Relaxed structures: Cm ScAl3N4(010) [wurtzite (11-20)] on F-43m ZnSe(110)

2 cells of ScAl3N4(010) on 5 of ZnSe(110), with [001] along [001]; the film is strained by +0.9% and −1.3% in the plane and +0.3% along its normal. The learned potential PET-MAD placed the film on the substrate, for up to three pairs of terminations. DFT then relaxed up to 6 Å on each side of the interface, with the rest of the substrate held and the rest of the film rigid, and the same atoms of each slab alone.

The interface (72 Al, 96 N, 24 Sc, 50 Se and 50 Zn atoms), relaxed in r2SCAN+rVV10:
292
Lattice="0 5.6447 0 -19.9571 0 0 0 0 51.2" pbc="T T F"
Se -15.969 4.357 6.654
Se -11.977 4.357 6.654
Se -7.986 4.357 6.654
Se -3.995 4.357 6.654
Se -0.003 4.357 6.654
Zn -17.966 3.236 7.286
Zn -13.975 3.236 7.286
Zn -9.983 3.236 7.286
Zn -5.992 3.236 7.286
Zn -2 3.236 7.286
Zn -15.965 5.633 8.723
Zn -11.973 5.633 8.723
Zn -7.982 5.633 8.723
Zn -3.991 5.633 8.723
Zn 0.001 5.633 8.723
Se -17.962 1.408 8.824
Se -13.971 1.408 8.824
Se -9.979 1.408 8.824
Se -5.988 1.408 8.824
Se -1.996 1.408 8.824
Zn -17.96 2.833 10.822
Zn -13.969 2.833 10.822
Zn -9.977 2.833 10.822
Zn -5.986 2.833 10.822
Zn -1.994 2.833 10.822
Se -15.965 4.252 10.779
Se -11.974 4.252 10.779
Se -7.982 4.252 10.779
Se -3.991 4.252 10.779
Se 0 4.252 10.779
Zn -15.966 0 12.792
Zn -11.974 0 12.792
Zn -7.983 0 12.792
Zn -3.991 0 12.792
Zn 0 0 12.792
Se -17.961 1.411 12.792
Se -13.97 1.411 12.792
Se -9.979 1.411 12.792
Se -5.987 1.411 12.792
Se -1.996 1.411 12.792
Zn -17.961 2.822 14.788
Zn -13.97 2.822 14.788
Zn -9.979 2.822 14.788
Zn -5.987 2.822 14.788
Zn -1.996 2.822 14.788
Se -15.966 4.234 14.788
Se -11.974 4.234 14.788
Se -7.983 4.234 14.788
Se -3.991 4.234 14.788
Se 0 4.234 14.788
Zn -15.966 0 16.783
Zn -11.974 0 16.783
Zn -7.983 0 16.783
Zn -3.991 0 16.783
Zn 0 0 16.783
Se -17.961 1.411 16.783
Se -13.97 1.411 16.783
Se -9.979 1.411 16.783
Se -5.987 1.411 16.783
Se -1.996 1.411 16.783
Zn -17.961 2.822 18.779
Zn -13.97 2.822 18.779
Zn -9.979 2.822 18.779
Zn -5.987 2.822 18.779
Zn -1.996 2.822 18.779
Se -15.966 4.234 18.779
Se -11.974 4.234 18.779
Se -7.983 4.234 18.779
Se -3.991 4.234 18.779
Se 0 4.234 18.779
Zn -19.949 0.106 20.643
Zn -4.029 0.066 20.709
Se -17.92 1.414 20.712
Se -6.031 1.397 20.732
Se -2.005 1.449 20.743
Se -13.946 1.379 20.792
Se -9.975 1.351 20.817
Zn -15.911 5.62 20.807
Zn -11.957 5.541 20.875
Zn -8.006 5.547 20.873
Zn -17.943 2.969 22.543
Zn -2.028 3.054 22.541
Se -0.003 4.389 22.645
Zn -5.881 2.77 22.729
Se -3.99 4.371 22.72
Se -11.993 3.999 22.823
Zn -9.921 2.625 22.94
Zn -14.078 2.69 22.865
Se -7.925 4.095 22.901
Se -15.983 4.28 22.88
Zn -0.139 0.574 24.123
Se -5.675 1.348 24.647
Se -18.115 1.725 24.578
Zn -3.452 0.013 24.716
Se -1.979 1.917 24.676
Zn -12.074 5.502 24.725
Zn -7.622 0.01 24.82
Se -9.926 1.044 24.837
Se -14.197 1.206 24.828
Zn -16.411 0.086 24.909
N -2.692 4.975 26.438
Sc -6.88 3.097 26.507
Sc -16.7 3.165 26.485
N -12.389 4.97 26.584
N -17.214 5.182 26.723
Al -1.756 3.384 26.757
N -7.38 5.136 26.77
Al -14.196 5.091 26.915
Al -11.592 3.416 27.002
N -9.817 3.443 26.987
N -14.873 3.454 27.05
N -19.911 3.555 26.954
Al -9.191 5.129 27.025
N -5.045 3.305 27.126
Al -4.393 4.923 27.112
Al -19.008 5.089 27.058
Sc -1.833 0.443 28.069
Sc -11.812 0.483 28.221
N -17.374 2.233 28.163
N -7.435 2.168 28.228
Al -16.647 0.51 28.286
Al -6.772 0.451 28.301
N -19.716 0.562 28.34
Al -19.241 2.406 28.295
N -2.341 2.435 28.291
N -4.821 0.495 28.425
N -14.711 0.56 28.365
Al -4.24 2.339 28.425
Al -14.196 2.436 28.395
Al -9.264 2.355 28.385
N -12.304 2.466 28.391
N -9.771 0.519 28.45
Sc -16.773 3.311 29.812
Sc -6.764 3.278 29.807
N -2.36 5.087 29.777
Al -1.71 3.329 29.885
N -19.706 3.361 29.941
N -12.355 5.074 29.865
N -17.256 5.337 29.895
N -7.283 5.283 29.942
N -14.71 3.317 30.009
Al -11.682 3.341 29.975
N -9.743 3.342 30
N -4.692 3.289 30.022
Al -4.241 5.139 29.983
Al -14.229 5.165 29.957
Al -9.179 5.215 30.001
Al -19.162 5.255 29.957
N -19.684 0.503 31.54
Al -16.673 0.535 31.511
N -14.717 0.524 31.533
Sc -11.774 0.49 31.502
Al -6.688 0.519 31.514
N -4.715 0.514 31.54
Sc -1.804 0.477 31.466
N -17.328 2.277 31.481
N -7.331 2.263 31.488
Al -19.204 2.372 31.527
Al -9.205 2.356 31.55
N -12.257 2.493 31.549
N -2.246 2.498 31.516
N -9.702 0.5 31.567
Al -14.156 2.406 31.552
Al -4.154 2.398 31.564
Sc -16.741 3.315 33.128
N -14.662 3.311 33.127
Sc -6.763 3.315 33.128
N -4.684 3.311 33.127
N -19.703 3.354 33.126
Al -11.683 3.357 33.128
N -9.724 3.354 33.126
Al -1.704 3.357 33.128
N -12.354 5.084 33.128
N -2.376 5.084 33.128
Al -19.121 5.236 33.127
Al -14.216 5.183 33.127
Al -9.143 5.236 33.127
Al -4.237 5.183 33.127
N -17.215 5.324 33.128
N -7.237 5.324 33.128
N -19.651 0.489 34.732
Al -16.672 0.535 34.733
N -14.713 0.531 34.731
Sc -11.752 0.493 34.733
N -9.673 0.489 34.732
Al -6.693 0.535 34.733
N -4.735 0.531 34.731
Sc -1.773 0.493 34.733
N -17.344 2.262 34.733
N -7.365 2.262 34.733
Al -19.205 2.36 34.732
Al -14.132 2.413 34.732
Al -9.226 2.36 34.732
Al -4.154 2.413 34.732
N -12.226 2.501 34.733
N -2.247 2.501 34.733
Sc -16.741 3.315 36.338
N -14.662 3.311 36.337
Sc -6.763 3.315 36.338
N -4.684 3.311 36.337
N -19.703 3.354 36.336
Al -11.683 3.357 36.338
N -9.724 3.354 36.336
Al -1.704 3.357 36.338
N -12.354 5.084 36.338
N -2.376 5.084 36.338
Al -19.121 5.236 36.337
Al -14.216 5.183 36.337
Al -9.143 5.236 36.337
Al -4.237 5.183 36.337
N -17.215 5.324 36.338
N -7.237 5.324 36.338
N -19.651 0.489 37.943
Al -16.672 0.535 37.943
N -14.713 0.531 37.941
Sc -11.752 0.493 37.943
N -9.673 0.489 37.943
Al -6.693 0.535 37.943
N -4.735 0.531 37.941
Sc -1.773 0.493 37.943
N -17.344 2.262 37.943
N -7.365 2.262 37.943
Al -19.205 2.36 37.942
Al -14.132 2.413 37.942
Al -9.226 2.36 37.942
Al -4.154 2.413 37.942
N -12.226 2.501 37.943
N -2.247 2.501 37.943
Sc -16.741 3.315 39.548
N -14.662 3.311 39.548
Sc -6.763 3.315 39.548
N -4.684 3.311 39.548
N -19.703 3.354 39.547
Al -11.683 3.357 39.548
N -9.724 3.354 39.547
Al -1.704 3.357 39.548
N -12.354 5.084 39.548
N -2.376 5.084 39.548
Al -19.121 5.236 39.548
Al -14.216 5.183 39.547
Al -9.143 5.236 39.548
Al -4.237 5.183 39.547
N -17.215 5.324 39.548
N -7.237 5.324 39.548
N -19.673 0.479 41.116
Al -16.678 0.533 41.136
N -14.711 0.515 41.135
N -9.694 0.479 41.116
Al -6.7 0.533 41.136
N -4.733 0.515 41.135
Al -19.2 2.342 41.11
Al -9.221 2.342 41.11
Al -14.144 2.4 41.095
Al -4.165 2.4 41.095
N -12.239 2.493 41.137
N -2.261 2.493 41.137
Sc -11.768 0.472 41.202
Sc -1.79 0.472 41.202
N -17.325 2.277 41.202
N -7.346 2.277 41.202
N -19.702 3.313 42.732
N -14.717 3.317 42.689
N -9.723 3.313 42.732
N -4.738 3.317 42.689
Al -14.207 5.15 42.742
Al -4.228 5.15 42.742
Al -19.2 5.201 42.745
Al -9.222 5.201 42.745
N -17.29 5.336 42.744
N -7.312 5.336 42.744
Al -11.68 3.297 42.78
Al -1.701 3.297 42.78
Sc -16.798 3.335 42.883
Sc -6.82 3.335 42.883
N -12.344 5.046 42.862
N -2.365 5.046 42.862
Al -14.044 2.193 43.977
Al -4.066 2.193 43.977
Al -16.586 0.708 44.11
Al -6.607 0.708 44.11
Al -19.15 2.104 44.082
Al -9.171 2.104 44.082
N -19.854 0.464 44.208
N -14.78 0.547 44.203
N -9.875 0.464 44.208
N -4.801 0.547 44.203
N -12.282 2.349 44.267
N -2.303 2.349 44.267
N -17.404 2.253 44.487
N -7.425 2.253 44.487
Sc -11.815 0.41 44.56
Sc -1.836 0.41 44.56

The strained slab of Cm ScAl3N4(010) [wurtzite (11-20)] alone (72 Al, 96 N and 24 Sc atoms), relaxed in r2SCAN+rVV10:
192
Lattice="0 5.6447 0 -19.9571 0 0 0 0 32" pbc="T T F"
Sc -16.807 3.199 6.966
Sc -6.829 3.199 6.966
N -12.435 5.052 7.031
N -2.456 5.052 7.031
N -19.792 3.355 7.341
N -9.813 3.355 7.341
N -17.282 5.132 7.298
N -7.303 5.132 7.298
N -14.883 3.275 7.351
N -4.905 3.275 7.351
Al -11.615 3.506 7.414
Al -1.636 3.506 7.414
Al -14.179 4.915 7.46
Al -4.2 4.915 7.46
Al -19.046 4.992 7.578
Al -9.067 4.992 7.578
Sc -11.825 0.502 8.638
Sc -1.846 0.502 8.638
N -17.353 2.198 8.66
N -7.374 2.198 8.66
Al -16.676 0.463 8.761
N -14.726 0.478 8.812
Al -6.698 0.463 8.761
N -4.747 0.478 8.813
Al -19.21 2.311 8.796
Al -9.232 2.311 8.796
Al -14.22 2.362 8.805
Al -4.242 2.362 8.805
N -12.313 2.494 8.797
N -2.335 2.494 8.797
N -19.729 0.481 8.858
N -9.75 0.481 8.858
Sc -16.776 3.298 10.29
Sc -6.798 3.298 10.29
N -12.341 5.081 10.317
N -2.363 5.081 10.317
N -19.701 3.33 10.411
N -14.702 3.288 10.425
Al -11.687 3.34 10.4
N -9.722 3.331 10.411
N -4.724 3.288 10.425
Al -1.709 3.34 10.4
Al -14.217 5.142 10.422
Al -4.238 5.142 10.422
N -17.249 5.317 10.411
N -7.27 5.317 10.411
Al -19.148 5.223 10.46
Al -9.17 5.224 10.46
N -19.685 0.496 12.021
Al -16.664 0.525 11.987
N -14.704 0.515 11.993
Sc -11.783 0.486 11.96
N -9.706 0.496 12.021
Al -6.686 0.525 11.987
N -4.725 0.515 11.993
Sc -1.805 0.486 11.96
N -17.322 2.264 11.957
N -7.343 2.264 11.957
Al -19.195 2.354 12.003
Al -14.152 2.402 12
Al -9.217 2.354 12.003
Al -4.173 2.402 12
N -12.249 2.5 11.993
N -2.27 2.5 11.993
N -19.706 3.348 13.59
Sc -16.745 3.31 13.592
N -14.665 3.306 13.591
N -9.727 3.348 13.59
Sc -6.766 3.31 13.592
N -4.687 3.306 13.591
Al -11.686 3.352 13.592
Al -1.708 3.352 13.592
N -12.358 5.079 13.592
N -2.379 5.079 13.592
Al -19.125 5.23 13.591
Al -14.219 5.178 13.591
Al -9.146 5.23 13.591
Al -4.24 5.178 13.591
N -17.219 5.318 13.592
N -7.24 5.318 13.592
N -19.655 0.483 15.196
Al -16.675 0.529 15.197
N -14.717 0.526 15.195
Sc -11.755 0.487 15.197
N -9.676 0.483 15.196
Al -6.697 0.529 15.197
N -4.738 0.526 15.195
Sc -1.777 0.487 15.197
N -17.347 2.257 15.197
N -7.369 2.257 15.197
Al -19.208 2.355 15.196
Al -14.136 2.408 15.196
Al -9.23 2.355 15.196
Al -4.157 2.408 15.196
N -12.229 2.496 15.197
N -2.251 2.496 15.197
N -19.706 3.348 16.8
Sc -16.745 3.31 16.802
N -14.665 3.306 16.802
N -9.727 3.348 16.8
Sc -6.766 3.31 16.802
N -4.687 3.306 16.802
Al -11.686 3.352 16.802
Al -1.708 3.352 16.802
N -12.358 5.079 16.802
N -2.379 5.079 16.802
Al -19.125 5.23 16.801
Al -14.219 5.178 16.801
Al -9.146 5.23 16.801
Al -4.24 5.178 16.801
N -17.219 5.318 16.802
N -7.24 5.318 16.802
N -19.655 0.483 18.407
Al -16.675 0.529 18.407
N -14.717 0.526 18.405
Sc -11.755 0.487 18.407
N -9.676 0.483 18.407
Al -6.697 0.529 18.407
N -4.738 0.526 18.405
Sc -1.777 0.487 18.407
N -17.347 2.257 18.407
N -7.369 2.257 18.407
Al -19.208 2.355 18.406
Al -14.136 2.408 18.407
Al -9.23 2.355 18.406
Al -4.157 2.408 18.407
N -12.229 2.496 18.407
N -2.251 2.496 18.407
N -19.706 3.348 20.011
Sc -16.745 3.31 20.012
N -14.665 3.306 20.012
N -9.727 3.348 20.011
Sc -6.766 3.31 20.012
N -4.687 3.306 20.012
Al -11.686 3.352 20.012
Al -1.708 3.352 20.012
N -12.358 5.079 20.012
N -2.379 5.079 20.012
Al -19.125 5.23 20.012
Al -14.219 5.178 20.011
Al -9.146 5.23 20.012
Al -4.24 5.178 20.011
N -17.219 5.318 20.012
N -7.24 5.318 20.012
N -19.676 0.474 21.58
Al -16.682 0.527 21.6
N -14.715 0.51 21.599
N -9.698 0.474 21.58
Al -6.703 0.527 21.6
N -4.736 0.51 21.599
Al -19.203 2.337 21.574
Al -9.225 2.337 21.574
Al -14.147 2.394 21.559
Al -4.169 2.394 21.559
N -12.243 2.488 21.601
N -2.264 2.488 21.601
Sc -11.772 0.467 21.666
Sc -1.793 0.467 21.666
N -17.328 2.272 21.666
N -7.35 2.272 21.666
N -19.705 3.308 23.196
N -14.72 3.312 23.152
Al -11.683 3.292 23.244
N -9.727 3.308 23.196
N -4.742 3.312 23.152
Al -1.704 3.292 23.244
Al -14.21 5.145 23.206
Al -4.232 5.145 23.206
Al -19.204 5.196 23.209
Al -9.225 5.196 23.209
N -17.294 5.331 23.208
N -7.315 5.331 23.208
Sc -16.802 3.329 23.348
Sc -6.823 3.329 23.348
N -12.347 5.04 23.326
N -2.369 5.04 23.326
Al -14.048 2.188 24.441
Al -4.069 2.188 24.441
Al -19.153 2.099 24.546
Al -9.175 2.099 24.546
Al -16.589 0.703 24.574
Al -6.611 0.703 24.574
N -19.857 0.459 24.672
N -14.783 0.542 24.667
N -9.879 0.459 24.672
N -4.804 0.542 24.667
N -12.285 2.344 24.731
N -2.307 2.344 24.731
Sc -11.818 0.405 25.024
Sc -1.84 0.405 25.024
N -17.407 2.248 24.951
N -7.428 2.248 24.951
